Relaxed surfaces of BaSb4Pd3 (Cmcm)

Miller indices refer to the conventional cell with roughly a = 4.6 Å, b = 13.4 Å, c = 13.6 Å. A slab's termination, or an adsorbate's site, needn't be the most stable one. Unless it was free, the lattice is the bulk crystal's, which may come from another functional.

A (011) slab (6 Ba, 18 Pd and 24 Sb atoms), relaxed in r2SCAN:
48
Lattice="4.5725 0 0 0 19.1333 0 0 0 28.9692" pbc="T T F"
Sb 2.286 3.46 8.425
Sb 0 18.813 8.415
Ba 0 6.251 8.469
Pd 2.286 12.184 8.547
Sb 2.286 9.556 8.64
Pd 0 2.241 8.972
Pd 2.286 17.334 9.144
Sb 0 11.825 9.697
Sb 2.286 14.631 9.672
Pd 0 9.181 10.365
Sb 0 16.9 10.523
Pd 2.286 5.01 10.654
Sb 2.286 7.698 10.965
Pd 0 14.171 11.022
Sb 0 3.787 11.125
Ba 2.286 0.87 11.441
Ba 2.286 11.689 12.688
Sb 0 8.741 13.116
Pd 0 17.604 13.07
Sb 2.286 4.924 13.336
Sb 0 14.927 13.547
Pd 2.286 7.539 13.663
Pd 0 3.307 13.847
Sb 2.286 17.171 14.377
Sb 0 0.67 14.592
Pd 2.286 14.534 15.122
Pd 0 10.302 15.306
Sb 2.286 2.914 15.423
Sb 0 12.917 15.633
Pd 2.286 0.237 15.899
Sb 2.286 9.1 15.853
Ba 0 6.152 16.282
Ba 0 16.971 17.528
Sb 2.286 14.054 17.845
Pd 2.286 3.671 17.947
Sb 0 10.143 18.004
Pd 0 12.831 18.315
Sb 2.286 0.941 18.446
Pd 2.286 8.66 18.604
Sb 0 3.21 19.297
Sb 2.286 6.016 19.272
Pd 0 0.508 19.825
Pd 2.286 15.6 19.997
Sb 0 8.286 20.33
Pd 0 5.657 20.422
Ba 2.286 11.59 20.5
Sb 0 14.381 20.544
Sb 2.286 18.161 20.555

A (021) slab (4 Ba, 12 Pd and 16 Sb atoms), relaxed in r2SCAN:
32
Lattice="4.5725 0 0 2.2863 14.6454 0 0 0 26.563" pbc="T T F"
Sb 4.576 2.259 8.112
Sb 4.574 10.554 8.289
Ba 2.286 7.859 8.482
Pd 2.288 11.794 8.467
Pd 4.573 4.866 8.655
Pd 2.289 1.343 9.549
Sb 2.288 14.283 9.516
Sb 2.287 4.05 9.56
Sb 4.573 6.537 10.728
Pd 4.573 9.346 10.818
Sb 2.287 10.92 10.88
Pd 2.286 5.677 11.715
Sb 4.573 14.569 11.866
Pd 2.286 13.262 12.06
Sb 2.287 8.376 12.235
Ba 4.573 2.815 12.353
Ba 4.572 10.987 14.21
Sb 2.286 5.426 14.328
Pd 2.286 0.54 14.503
Sb 2.286 13.878 14.697
Pd 2.286 8.124 14.848
Sb 2.285 2.882 15.683
Pd 4.572 4.455 15.745
Sb 4.572 7.264 15.835
Sb 2.286 9.751 17.003
Pd 2.284 12.458 17.014
Sb 4.571 14.163 17.047
Pd 4.572 8.936 17.908
Pd 2.285 2.007 18.096
Ba 2.286 5.942 18.081
Sb 4.571 3.247 18.274
Sb 4.569 11.543 18.451
